Relaxed structures from a DFT study of one NH3 molecule in amorphous SiO2

They can include metastable forms, forms that only their symmetry keeps from distorting, and reference structures, such as a clean host or a free molecule. Many lattices were held, and may come from another functional. Learned potentials proposed many of the starting structures, and made any amorphous part.

A cell of the film with one added NH3 (3 H, 1 N, 72 O and 36 Si atoms), relaxed in r2SCAN+rVV10:
112
Lattice="11.5768 0.2785 -0.1733 0.2785 11.6497 -0.3982 -0.1733 -0.3982 12.0152" pbc="T T T"
O 2.828 7.303 -0.051
O 3.492 0.106 -0.041
Si 1.22 7.014 0.039
O 5.128 8.796 -0.044
Si 5.268 3.142 0.126
O 0.28 8.346 0.15
Si 11.169 0.388 0.227
Si 0.293 3.08 0.59
O 11.523 1.835 0.841
Si 3.804 8.331 0.77
O 2.884 9.68 0.825
O 10.85 10.926 0.836
O 4.268 4.187 0.886
O 9.364 8.625 1.004
Si 10.848 9.326 1.049
O 1.793 3.368 1.099
O 10.845 4.366 1.123
O 5.735 2.049 1.251
O 1.03 6.298 1.46
Si 3.09 3.79 1.941
O 7.086 7.483 2.023
O 9.388 6.231 2.123
O 4.38 7.701 2.158
Si 8.688 7.678 2.163
Si 10.42 5.062 2.501
O 11.299 9.173 2.605
Si 5.088 1.796 2.739
O 3.638 2.531 2.801
O 2.73 5 2.957
Si 1.457 6.006 2.979
Si 5.807 7.887 2.953
O 4.821 0.254 3.168
O 5.983 9.466 3.222
O 9.734 3.929 3.383
O 0.113 5.304 3.563
O 9.015 8.364 3.61
O 6.099 2.537 3.757
O 1.805 7.341 3.807
Si 10.358 9.216 3.935
Si 5.453 10.805 3.922
O 5.852 7.018 4.324
O 9.904 10.709 4.325
O 9.372 1.698 4.571
Si 9.408 3.304 4.803
O 6.635 11.469 4.777
O 4.284 10.361 4.945
H 1.131 1.82 5.092
Si 6.408 3.306 5.136
O 11.263 8.524 5.079
H 2.561 2.608 5.208
O 7.929 3.833 5.189
Si 1.268 7.898 5.238
O 5.431 4.579 5.314
H 1.164 3.396 5.535
Si 9.545 0.427 5.552
N 1.646 2.505 5.645
O 2.066 9.232 5.65
Si 5.59 6.159 5.678
O 10.485 3.747 5.95
Si 3.259 10.179 6.181
O 6.245 2.225 6.332
O 1.529 6.679 6.264
O 4.204 6.708 6.307
O 10.907 0.646 6.39
Si 6.706 0.682 6.479
O 8.308 0.465 6.618
O 6.786 6.268 6.779
O 2.467 0.013 6.927
Si 2.847 6.353 7.13
O 2.851 4.798 7.484
Si 10.24 3.954 7.561
O 9 4.956 7.577
O 3.841 9.52 7.556
O 5.9 0.143 7.766
Si 10.904 1.151 7.932
Si 7.806 5.922 7.997
O 3.318 2.329 8.055
O 9.942 2.456 8.134
Si 2.365 1.031 8.168
O 7.111 9.568 8.404
O 10.625 11.529 8.355
O 0.813 1.335 8.506
O 11.424 4.581 8.483
O 2.742 7.283 8.451
O 8.473 7.314 8.496
Si 3.278 3.808 8.683
Si 6.716 11.104 8.718
Si 3.59 8.595 8.873
O 7.115 5.124 9.223
O 4.695 4.276 9.278
Si 8.086 8.638 9.317
O 5.029 8.058 9.368
O 2.917 0.263 9.484
Si 9.533 11.2 9.491
O 7.799 0.193 9.595
O 9.367 9.578 9.68
O 2.179 3.9 9.858
O 5.601 11.208 9.874
Si 0.618 4.218 10.088
O 2.813 9.298 10.109
Si 5.911 4.751 10.22
Si 3.986 0.383 10.668
O 7.277 8.184 10.657
Si 5.743 7.683 10.769
O 0.536 5.655 10.862
O 4.309 1.924 10.988
O 0.023 3.018 11.018
O 5.593 6.1 11.048
O 9.804 0.265 11.207
O 6.222 3.602 11.342
O 1.027 10.745 11.339
Si 2.517 10.155 11.466

A cell of the film with one added NH3 (3 H, 1 N, 72 O and 36 Si atoms), relaxed in r2SCAN+rVV10:
112
Lattice="11.5768 0.2785 -0.1733 0.2785 11.6497 -0.3982 -0.1733 -0.3982 12.0152" pbc="T T T"
O 3.911 11.708 -0.406
O 5.22 8.657 -0.018
Si 1.284 6.953 0.105
O 2.901 7.218 0.054
Si 11.244 0.347 0.205
Si 5.358 3.111 0.174
O 0.385 8.318 0.178
Si 0.272 3.056 0.447
O 11.546 1.827 0.794
O 1.784 3.469 0.816
Si 3.897 8.26 0.823
O 10.879 10.88 0.789
O 4.329 4.147 0.91
O 3.011 9.63 0.867
O 10.873 4.385 0.99
O 9.476 8.51 1.032
Si 10.927 9.283 1.063
O 5.765 2.017 1.339
O 1.024 6.284 1.541
Si 3.034 3.675 1.784
O 7.161 7.43 2.048
O 9.388 6.097 2.18
Si 8.768 7.58 2.186
O 4.469 7.695 2.238
O 3.357 2.215 2.411
Si 10.429 4.908 2.433
O 11.385 9.17 2.625
Si 4.848 1.623 2.66
O 2.69 4.785 2.925
Si 1.466 5.85 3.011
Si 5.913 7.859 3.004
O 4.741 0.057 3.067
O 9.817 3.631 3.154
O 6.158 9.429 3.288
O 0.108 5.121 3.567
O 9.12 8.257 3.626
O 5.385 2.431 3.932
O 1.863 7.136 3.897
Si 5.489 10.749 3.905
Si 10.439 9.136 3.955
O 9.046 1.455 4.322
O 7.587 3.736 4.381
O 5.926 6.99 4.371
O 9.952 10.595 4.392
Si 9.068 3.085 4.456
O 6.566 11.595 4.737
O 4.363 10.218 4.939
Si 6.182 3.283 5.014
O 11.342 8.423 5.089
Si 1.344 7.813 5.281
O 5.338 4.596 5.405
Si 9.496 0.389 5.454
H 0.26 4.423 5.554
Si 5.639 6.157 5.731
O 2.132 9.169 5.652
O 9.795 3.469 5.793
H 0.616 2.902 5.996
O 10.882 0.795 6.198
Si 3.342 10.106 6.179
O 6.457 2.325 6.299
Si 6.752 0.742 6.448
N 0.442 3.836 6.378
O 1.602 6.649 6.375
O 4.281 6.768 6.387
O 8.328 0.395 6.598
H 1.291 4.176 6.837
O 6.858 6.21 6.789
O 2.634 -0.019 6.904
Si 2.95 6.364 7.217
Si 10.416 4.018 7.293
O 9.24 5.148 7.398
O 2.96 4.792 7.535
O 3.878 9.487 7.588
O 5.949 0.223 7.753
Si 10.95 1.206 7.78
O 3.341 2.321 7.995
Si 7.94 5.854 7.959
O 10.144 2.567 8.054
Si 2.476 0.961 8.176
O 10.675 11.571 8.19
O 0.91 1.282 8.309
O 7.172 9.595 8.338
O 11.392 4.713 8.527
O 2.829 7.252 8.554
O 8.431 7.271 8.571
Si 3.351 3.767 8.736
Si 6.799 11.134 8.671
Si 3.681 8.578 8.925
O 7.28 4.88 9.101
O 4.772 4.21 9.338
Si 8.135 8.669 9.278
O 5.133 8.058 9.384
Si 9.639 11.199 9.37
O 2.976 0.265 9.534
O 9.466 9.577 9.532
O 7.891 0.202 9.554
O 2.185 3.832 9.836
O 5.69 11.21 9.839
Si 0.609 4.203 10.058
Si 6.09 4.656 10.175
O 2.915 9.282 10.16
Si 4.085 0.359 10.696
O 7.357 8.338 10.676
Si 5.884 7.671 10.764
O -0.035 2.94 10.879
O 0.621 5.581 10.946
O 5.891 6.069 10.931
O 4.402 1.896 11.024
O 9.969 0.202 11.09
O 6.321 3.554 11.376
O 1.157 10.726 11.421
Si 2.636 10.122 11.529

A cell of the film with one added NH3 (3 H, 1 N, 72 O and 36 Si atoms), relaxed in r2SCAN+rVV10:
112
Lattice="11.4081 0.2231 0.1478 0.2229 12.0445 -0.0939 0.1478 -0.094 12.0392" pbc="T T T"
O 3.134 10.218 0.051
Si 1.759 9.368 0.175
Si 6.186 0.259 0.41
O 10.605 7.289 0.371
O 7.491 11.138 0.468
O 2.15 7.87 0.582
O 3.03 0.726 0.679
Si 7.981 9.629 0.738
O 9.596 9.751 0.673
O 8.25 3.868 0.876
Si 1.968 6.374 1.157
O 0.751 9.92 1.314
O 10.72 1.4 1.431
O 5.426 0.519 1.805
Si 10.628 9.906 1.932
Si 10.566 7.004 1.962
Si 3.838 0.744 2.084
O 0.628 6.147 2.068
Si 8.243 4.785 2.209
O 3.136 5.956 2.169
O 7.65 9.12 2.242
O 6.749 5.424 2.282
O 9.357 5.975 2.262
O 10.485 8.46 2.704
O 10.282 11.229 2.803
Si 10.146 0.821 2.851
O 3.671 11.504 2.911
O 8.598 1.318 3.04
O 3.776 2.085 2.991
O 5.729 7.67 3.248
O 8.523 3.85 3.496
Si 6.027 6.1 3.558
Si 6.722 8.917 3.551
Si 3.143 5.854 3.775
O 5.95 10.302 3.754
O 6.258 2.613 3.868
O 11.136 1.373 4.016
Si 7.877 2.447 3.985
O 4.67 5.42 4.071
Si 4.681 11.19 4.157
Si 4.781 2.107 4.304
O 2.747 7.315 4.381
O 2.238 4.706 4.469
O 4.961 0.574 4.836
O 7.043 5.96 4.8
O 7.514 8.53 4.935
O 0.305 7.163 5.297
O 3.851 10.383 5.253
Si 0.427 1.178 5.35
O 4.001 2.951 5.436
O 1.625 11.925 5.381
O 8.189 2.032 5.493
O 1.35 2.506 5.577
Si 1.79 7.736 5.619
Si 2.527 3.619 5.652
Si 7.621 7.111 5.761
O 1.629 9.323 5.868
O 9.165 6.727 5.96
Si 2.462 10.696 6.003
H 8.944 11.573 6.351
O 10.644 1.252 6.587
O 9.863 3.574 6.604
Si 10.608 7.053 6.563
Si 9.167 2.03 6.795
O 2.376 7.082 6.971
O 2.597 4.427 7.072
O 6.778 7.089 7.147
N 8.526 0.166 7.219
H 7.521 0.159 7.394
O 11.147 5.772 7.408
O 10.421 8.406 7.456
O 2.933 11.072 7.508
Si 2.913 5.836 7.842
Si 10.457 4.377 7.858
H 9.216 11.827 7.95
O 4.5 6.052 8.068
O 8.281 2.427 8.173
O 6.681 4.64 8.222
Si 6.087 6.15 8.296
O 1.906 1.412 8.519
O 11.43 3.405 8.706
Si 2.302 11.885 8.732
O 9.215 4.788 8.832
Si 7.902 3.826 8.909
Si 9.967 8.587 8.983
O 0.83 11.287 8.97
O 8.401 8.289 9.212
O 2.171 5.934 9.281
Si 1.097 2.432 9.484
O 10.223 10.076 9.523
O 6.412 6.792 9.781
O 10.837 7.552 9.848
O 2.124 3.508 10.091
O 3.189 11.759 10.059
Si 11.492 10.707 10.29
O 7.5 3.542 10.445
Si 7.723 7.471 10.447
Si 1.631 4.99 10.474
O 0.523 1.679 10.809
O 11.399 5.247 10.787
O 1.096 9.403 10.804
O 8.787 6.342 10.979
Si 10.408 6.513 10.997
O 9.419 1.978 11.334
O 5.424 11.649 11.321
O 10.949 11.724 11.404
Si 3.815 11.54 11.503
Si 8.055 2.736 11.721
O 7.487 8.508 11.684
Si 10.752 1.25 11.85
O 2.235 5.329 11.914
O 6.974 1.58 12.046

A cell of the film with one added NH3 (3 H, 1 N, 72 O and 36 Si atoms), relaxed in r2SCAN+rVV10:
112
Lattice="11.4081 0.2231 0.1478 0.2229 12.0445 -0.0939 0.1478 -0.094 12.0392" pbc="T T T"
O 3.136 10.201 0.075
Si 1.779 9.32 0.223
Si 6.146 0.305 0.417
O 10.634 7.323 0.371
O 7.584 11.32 0.457
O 2.244 7.832 0.619
O 3.004 0.726 0.711
Si 8.049 9.785 0.664
O 9.664 9.841 0.706
O 8.273 3.858 0.76
H 6.464 6.97 0.889
Si 1.986 6.342 1.186
O 0.803 9.832 1.405
O 10.64 1.407 1.465
O 5.395 0.472 1.834
Si 10.563 6.992 1.948
Si 10.662 9.882 1.987
Si 3.812 0.741 2.112
Si 8.276 4.72 2.131
O 0.628 6.139 2.073
O 7.627 9.214 2.137
O 6.743 5.284 2.246
O 3.153 5.908 2.201
O 9.35 5.943 2.201
O 10.443 8.425 2.724
Si 10.126 0.781 2.887
O 10.343 11.198 2.873
O 3.789 2.096 3.005
O 3.607 11.524 2.952
O 8.559 1.211 3.105
O 5.831 7.596 3.081
O 8.58 3.762 3.388
Si 6.732 8.914 3.444
Si 6.088 6.046 3.52
O 5.844 10.215 3.691
Si 3.178 5.843 3.812
O 6.271 2.615 3.895
O 11.117 1.37 4.035
Si 7.882 2.419 3.964
O 4.722 5.452 4.112
Si 4.657 11.175 4.158
Si 4.795 2.086 4.317
O 2.75 7.303 4.397
O 2.282 4.684 4.496
O 7.192 5.938 4.679
O 5.001 0.547 4.805
O 7.531 8.522 4.815
O 0.298 7.255 5.343
O 3.838 10.424 5.294
Si 0.4 1.155 5.366
O 8.258 2.16 5.5
O 4.011 2.912 5.462
O 1.532 11.877 5.466
O 1.356 2.459 5.562
Si 2.53 3.572 5.665
Si 7.662 7.128 5.667
Si 1.816 7.731 5.657
O 9.195 6.805 5.984
O 1.689 9.303 5.967
Si 2.462 10.703 6.074
O 10.001 3.883 6.522
O 10.563 1.362 6.584
Si 10.599 7.219 6.627
Si 9.319 2.41 6.669
O 2.398 7.016 6.974
O 6.708 7.055 6.968
O 2.532 4.354 7.095
O 11.182 5.983 7.525
O 10.346 8.547 7.52
O 2.952 11.124 7.556
Si 2.922 5.762 7.835
Si 10.522 4.573 7.9
O 4.521 5.899 7.946
O 8.462 2.457 8.062
O 6.756 4.585 8.061
Si 6.108 6.089 8.136
O 1.729 1.363 8.565
O 11.447 3.507 8.67
Si 7.953 3.818 8.829
O 9.223 4.839 8.835
Si 2.23 11.851 8.784
O 0.818 11.113 8.979
Si 9.842 8.591 9.06
O 2.24 5.889 9.304
O 8.328 8.136 9.252
Si 1.009 2.456 9.508
O 6.395 6.725 9.588
O 10.122 10.03 9.728
O 10.801 7.544 9.837
O 2.091 3.474 10.124
O 3.114 11.797 10.12
O 7.52 3.47 10.339
Si 11.478 10.614 10.356
Si 1.639 4.977 10.497
Si 7.571 7.386 10.575
O 0.336 1.799 10.828
O 11.41 5.277 10.805
O 1.092 9.31 10.872
Si 10.386 6.535 11.006
O 8.774 6.329 11.068
O 5.397 11.631 11.35
O 9.251 1.732 11.37
O 7.611 8.768 11.536
Si 3.787 11.538 11.536
O 11.125 11.701 11.479
Si 7.993 2.681 11.666
H 5.425 7.169 11.834
Si 10.683 1.209 11.882
O 2.264 5.304 11.935
H 6.161 5.705 11.868
N 6.328 6.708 11.964
O 6.774 1.701 12.063

A cell of the film with one added NH3 (3 H, 1 N, 72 O and 36 Si atoms), relaxed in r2SCAN+rVV10:
112
Lattice="11.4081 0.2231 0.1478 0.2229 12.0445 -0.0939 0.1478 -0.094 12.0392" pbc="T T T"
O 3.128 10.257 0.13
O 6.613 1.722 0.171
Si 1.806 9.335 0.246
O 3.016 0.828 0.434
O 10.685 7.353 0.356
Si 6.027 0.25 0.524
O 7.415 11.203 0.649
O 2.272 7.866 0.71
O 9.546 9.8 0.708
O 8.32 3.777 0.811
Si 7.924 9.68 0.772
Si 2.01 6.359 1.21
O 0.734 9.84 1.35
O 10.67 1.358 1.471
H 1.996 2.916 1.468
O 5.091 0.454 1.8
H 0.982 1.659 1.764
Si 10.585 6.994 1.933
Si 3.491 1.078 2.014
Si 10.603 9.865 1.95
N 1.829 2.124 2.096
Si 8.31 4.715 2.135
O 9.393 5.927 2.138
O 0.642 6.141 2.082
O 3.142 5.8 2.199
O 7.6 9.078 2.244
O 6.798 5.295 2.263
O 10.438 8.419 2.713
Si 10.094 0.751 2.897
O 4.063 2.376 2.9
O 10.29 11.176 2.855
O 3.317 11.88 2.947
H 1.637 2.525 3.014
O 8.556 1.248 3.078
O 5.678 7.55 3.102
O 8.685 3.806 3.424
Si 6.513 8.907 3.434
O 5.585 10.211 3.362
Si 6.078 6.03 3.51
Si 3.208 5.736 3.807
Si 4.53 11.312 3.901
Si 7.972 2.467 3.993
O 6.391 2.727 3.993
O 11.076 1.358 4.054
O 4.747 5.335 4.096
Si 4.913 2.134 4.253
O 2.773 7.196 4.385
O 2.31 4.574 4.501
O 5.082 0.558 4.611
O 7.14 6.021 4.726
O 7.204 8.623 4.906
O 3.787 10.524 5.083
O 0.322 7.231 5.323
Si 0.386 1.106 5.385
O 1.403 11.767 5.438
O 8.36 2.114 5.504
O 1.417 2.368 5.544
O 4.072 2.817 5.474
Si 1.858 7.658 5.642
Si 2.607 3.483 5.686
Si 7.545 7.231 5.716
O 9.128 7.04 5.942
O 1.804 9.228 5.965
Si 2.477 10.685 5.974
O 9.993 3.894 6.561
Si 10.577 7.278 6.577
O 10.604 1.379 6.654
Si 9.344 2.409 6.716
O 2.433 6.922 6.951
O 2.632 4.285 7.109
O 6.729 7.051 7.112
O 3.001 11.181 7.42
O 11.078 6.032 7.508
O 10.453 8.624 7.484
Si 10.526 4.59 7.93
Si 2.96 5.708 7.858
O 8.458 2.446 8.087
O 4.542 5.914 8.108
O 6.774 4.61 8.237
Si 6.127 6.106 8.3
O 1.778 1.355 8.621
O 11.534 3.553 8.645
Si 2.318 11.824 8.713
Si 7.975 3.775 8.927
O 9.259 4.78 8.926
O 0.908 11.083 8.93
Si 9.96 8.673 9.012
O 8.399 8.314 9.184
O 2.197 5.838 9.282
Si 1.02 2.452 9.523
O 10.216 10.08 9.726
O 6.447 6.783 9.77
O 10.828 7.57 9.808
O 3.246 11.623 9.989
O 2.079 3.449 10.214
Si 11.603 10.611 10.336
O 7.548 3.355 10.413
Si 7.725 7.53 10.444
Si 1.629 4.969 10.512
O 0.249 1.827 10.81
O 11.398 5.286 10.802
O 1.175 9.275 10.851
O 8.8 6.423 11.018
Si 10.425 6.575 10.996
O 5.455 11.566 11.294
O 9.194 1.575 11.447
Si 3.846 11.518 11.463
O 11.252 11.675 11.483
O 7.464 8.598 11.652
Si 7.973 2.581 11.762
Si 10.673 1.157 11.876
O 2.242 5.344 11.938

A cell of the film with one added NH3 (3 H, 1 N, 72 O and 36 Si atoms), relaxed in r2SCAN+rVV10:
112
Lattice="11.4081 0.2231 0.1478 0.2229 12.0445 -0.0939 0.1478 -0.094 12.0392" pbc="T T T"
O 3.12 10.195 0.12
Si 1.782 9.286 0.235
O 10.656 7.36 0.281
Si 6.11 0.226 0.4
O 7.451 11.134 0.395
O 2.258 7.813 0.64
Si 7.961 9.638 0.717
O 9.576 9.794 0.687
O 2.976 0.704 0.759
O 8.236 3.806 0.772
Si 1.976 6.309 1.145
O 0.76 9.793 1.381
O 10.722 1.461 1.512
O 5.387 0.418 1.827
Si 10.558 6.991 1.855
Si 10.614 9.864 1.945
O 0.606 6.127 2.014
Si 3.816 0.711 2.141
Si 8.251 4.748 2.087
O 3.12 5.797 2.146
O 9.354 5.939 2.089
O 6.755 5.373 2.235
O 7.63 9.175 2.24
O 10.412 8.402 2.675
O 10.319 11.201 2.818
Si 10.152 0.788 2.888
O 3.809 2.076 3.015
O 3.636 11.51 3.016
O 8.588 1.248 3.074
O 5.781 7.633 3.229
O 8.568 3.816 3.372
Si 6.081 6.064 3.532
Si 6.732 8.905 3.554
Si 3.173 5.791 3.753
O 5.914 10.253 3.803
Si 7.9 2.455 3.929
O 6.286 2.627 3.874
O 11.132 1.333 4.067
O 4.715 5.407 4.063
Si 4.696 11.195 4.222
Si 4.817 2.102 4.321
O 2.745 7.271 4.294
O 2.276 4.659 4.485
O 7.146 5.934 4.743
O 5.038 0.576 4.842
O 7.531 8.513 4.942
O 0.33 7.175 5.313
Si 0.418 1.146 5.393
O 3.888 10.457 5.375
O 8.284 2.165 5.461
O 4.029 2.923 5.465
O 1.543 11.869 5.512
O 1.372 2.451 5.597
Si 1.84 7.703 5.57
Si 2.546 3.577 5.671
Si 7.667 7.08 5.751
O 1.702 9.283 5.855
O 9.213 6.783 6.046
Si 2.467 10.674 6.089
O 10.021 3.887 6.496
O 10.557 1.346 6.594
Si 9.329 2.424 6.639
Si 10.652 7.198 6.633
O 2.488 7.032 6.882
H 8.301 10.029 6.933
O 2.577 4.381 7.089
O 6.789 7.012 7.114
O 10.473 8.584 7.432
H 9.511 11.046 7.398
O 11.216 5.966 7.55
O 2.897 11.045 7.605
N 8.803 10.394 7.745
Si 2.961 5.805 7.805
Si 10.52 4.566 7.895
O 8.448 2.44 8.018
O 4.549 5.951 8.016
O 6.706 4.553 8.187
Si 6.122 6.074 8.277
H 8.145 10.927 8.314
O 1.728 1.35 8.567
O 11.386 3.444 8.655
Si 7.958 3.774 8.846
O 9.194 4.829 8.788
Si 2.187 11.833 8.804
Si 9.721 8.931 8.859
O 0.756 11.13 9
O 8.224 8.36 9.177
O 2.257 5.985 9.25
Si 1.004 2.464 9.49
O 10.623 7.773 9.712
O 6.412 6.701 9.77
O 10.086 10.16 9.878
O 2.059 3.548 10.019
O 3.034 11.783 10.161
O 7.591 3.355 10.343
Si 1.62 5.054 10.399
Si 7.691 7.475 10.423
Si 11.505 10.625 10.433
O 11.398 5.435 10.594
O 0.371 1.835 10.847
O 8.794 6.384 10.942
Si 10.399 6.7 10.856
O 1.125 9.283 10.862
O 5.333 11.645 11.316
O 9.302 1.657 11.438
Si 3.735 11.53 11.563
O 11.286 11.71 11.598
Si 8.024 2.6 11.693
O 7.462 8.487 11.696
Si 10.767 1.221 11.935
O 2.191 5.309 11.868
O 6.821 1.589 12.056

A cell of the film with one added NH3 (3 H, 1 N, 72 O and 36 Si atoms), relaxed in r2SCAN+rVV10:
112
Lattice="11.4081 0.2231 0.1478 0.2229 12.0445 -0.0939 0.1478 -0.094 12.0392" pbc="T T T"
O 6.699 1.643 0.089
O 3.081 10.215 0.212
Si 1.773 9.275 0.269
O 10.679 7.27 0.418
Si 6.128 0.185 0.465
O 7.469 11.088 0.469
O 2.24 7.787 0.653
O 9.575 9.7 0.729
O 3.02 0.706 0.79
Si 7.959 9.583 0.77
O 8.238 3.789 0.854
Si 2.006 6.307 1.248
O 0.737 9.75 1.414
O 10.722 1.373 1.532
O 5.407 0.389 1.893
Si 10.582 6.94 2
Si 10.601 9.812 1.997
O 0.649 6.112 2.143
Si 3.831 0.696 2.182
Si 8.258 4.706 2.188
O 9.382 5.882 2.222
O 6.765 5.339 2.316
O 3.161 5.877 2.271
O 7.617 9.093 2.278
O 10.414 8.37 2.772
Si 10.154 0.736 2.93
O 10.293 11.151 2.855
O 3.622 11.496 3.046
O 8.6 1.216 3.132
O 3.823 2.055 3.069
O 5.751 7.584 3.284
O 8.566 3.769 3.467
Si 6.078 6.025 3.608
Si 6.705 8.863 3.592
O 5.89 10.218 3.793
Si 3.195 5.789 3.877
Si 7.905 2.399 4.013
O 6.292 2.57 3.955
O 11.146 1.273 4.104
O 4.727 5.354 4.162
Si 4.678 11.153 4.245
Si 4.816 2.055 4.386
O 2.801 7.253 4.482
O 2.28 4.648 4.572
O 7.141 5.909 4.82
O 5.011 0.525 4.901
O 7.495 8.488 4.979
Si 0.427 1.102 5.436
O 0.351 7.186 5.399
O 3.869 10.378 5.375
O 8.288 2.108 5.544
O 4.03 2.883 5.528
O 1.375 2.417 5.629
O 1.561 11.83 5.558
Si 2.55 3.536 5.735
Si 1.862 7.681 5.731
Si 7.651 7.079 5.804
O 9.207 6.776 6.057
O 1.726 9.251 6.058
Si 2.496 10.658 6.157
O 10.586 1.319 6.648
O 10.015 3.838 6.578
Si 9.337 2.363 6.719
Si 10.633 7.165 6.665
O 2.451 6.982 7.06
O 2.586 4.324 7.168
O 6.785 6.995 7.179
O 10.427 8.52 7.539
O 11.189 5.939 7.59
O 2.999 11.083 7.637
Si 2.96 5.724 7.927
Si 10.535 4.522 7.958
O 8.474 2.399 8.109
O 4.555 5.888 8.127
O 6.751 4.526 8.225
Si 6.139 6.031 8.329
O 1.764 1.343 8.571
O 11.469 3.465 8.725
H 4.791 9.319 8.839
Si 2.264 11.838 8.843
Si 7.977 3.734 8.922
O 9.233 4.776 8.894
H 3.328 8.614 9.013
O 0.84 11.113 9.019
Si 9.951 8.606 9.073
O 8.395 8.225 9.257
O 2.253 5.864 9.382
Si 1.049 2.413 9.544
N 4.117 8.997 9.533
O 6.466 6.658 9.824
O 10.178 10.034 9.754
O 10.836 7.526 9.878
H 4.544 8.214 10.026
O 2.129 3.434 10.162
O 3.054 11.86 10.227
O 7.562 3.359 10.421
Si 11.532 10.608 10.406
Si 7.749 7.396 10.499
Si 1.676 4.926 10.565
O 11.442 5.23 10.834
O 0.389 1.739 10.863
O 1.119 9.271 10.893
Si 10.454 6.5 11.048
O 8.834 6.3 11.057
O 5.362 11.59 11.382
O 9.316 1.7 11.468
Si 3.759 11.504 11.604
O 11.156 11.653 11.559
O 7.475 8.436 11.727
Si 8.018 2.594 11.763
Si 10.748 1.173 11.952
O 2.263 5.239 12.016

A cell of the film with one added NH3 (3 H, 1 N, 72 O and 36 Si atoms), relaxed in r2SCAN+rVV10:
112
Lattice="11.4081 0.2231 0.1478 0.2229 12.0445 -0.0939 0.1478 -0.094 12.0392" pbc="T T T"
H 5.334 6.033 0.047
N 4.668 6.801 0.105
O 3.099 10.223 0.056
Si 1.723 9.363 0.175
O 10.629 7.331 0.316
Si 6.119 0.278 0.379
O 7.458 11.183 0.398
O 2.096 7.875 0.609
O 9.561 9.783 0.628
O 2.972 0.745 0.693
O 8.196 3.909 0.738
Si 7.947 9.668 0.651
H 4.994 7.415 0.849
Si 1.986 6.365 1.161
O 0.713 9.932 1.303
O 10.677 1.455 1.432
O 5.376 0.502 1.792
Si 10.56 7.017 1.903
Si 10.586 9.914 1.896
Si 3.795 0.764 2.087
Si 8.216 4.804 2.088
O 9.326 5.992 2.143
O 0.607 6.164 2.053
O 7.569 9.14 2.138
O 6.707 5.41 2.21
O 3.09 5.897 2.22
O 10.426 8.466 2.657
Si 10.111 0.822 2.833
O 10.242 11.238 2.765
O 3.604 11.543 2.927
O 8.556 1.301 3.029
O 3.764 2.114 2.985
O 5.71 7.651 3.183
O 8.514 3.85 3.355
Si 6.033 6.088 3.516
Si 6.681 8.925 3.472
O 5.867 10.28 3.687
Si 3.151 5.841 3.815
Si 7.856 2.481 3.91
O 6.241 2.642 3.861
O 11.107 1.359 4.007
O 4.692 5.418 4.09
Si 4.648 11.207 4.141
Si 4.769 2.117 4.297
O 2.784 7.319 4.401
O 2.241 4.713 4.533
O 7.125 5.975 4.698
O 4.973 0.582 4.796
O 7.496 8.55 4.842
Si 0.383 1.168 5.343
O 0.324 7.216 5.288
O 3.824 10.437 5.263
O 8.247 2.192 5.439
O 3.988 2.932 5.452
O 1.52 11.894 5.452
O 1.335 2.477 5.568
Si 1.824 7.738 5.634
Si 2.513 3.593 5.683
Si 7.636 7.148 5.68
O 1.668 9.312 5.93
O 9.181 6.832 5.964
Si 2.448 10.71 6.044
O 10.534 1.371 6.548
O 9.988 3.893 6.489
Si 9.293 2.425 6.621
Si 10.616 7.207 6.564
O 2.396 7.044 6.968
O 6.742 7.079 7.034
O 2.564 4.383 7.114
O 10.437 8.578 7.42
O 11.161 5.987 7.504
O 2.941 11.116 7.532
Si 2.925 5.805 7.847
Si 10.511 4.568 7.874
O 8.418 2.466 8.005
O 4.522 5.989 8.022
O 6.722 4.615 8.096
Si 6.11 6.122 8.192
O 1.811 1.422 8.501
O 11.436 3.492 8.63
Si 2.246 11.904 8.738
Si 7.931 3.81 8.811
O 9.205 4.826 8.802
Si 9.945 8.686 8.946
O 0.793 11.254 8.939
O 8.388 8.306 9.101
O 2.231 5.95 9.306
Si 1.044 2.478 9.455
O 10.153 10.123 9.614
O 6.454 6.765 9.669
O 10.817 7.624 9.786
O 2.099 3.522 10.065
O 3.087 11.816 10.094
O 7.491 3.45 10.31
Si 11.479 10.713 10.301
Si 7.731 7.502 10.351
Si 1.629 5.007 10.471
O 11.389 5.306 10.693
O 0.41 1.779 10.777
O 1.085 9.392 10.791
O 8.795 6.396 10.926
Si 10.417 6.582 10.937
O 9.32 1.865 11.338
H 4.883 7.227 11.274
O 5.351 11.664 11.304
Si 3.748 11.559 11.515
O 11.051 11.742 11.451
Si 7.992 2.706 11.65
O 7.475 8.565 11.565
Si 10.716 1.267 11.85
O 2.156 5.285 11.943
O 6.852 1.631 12.03
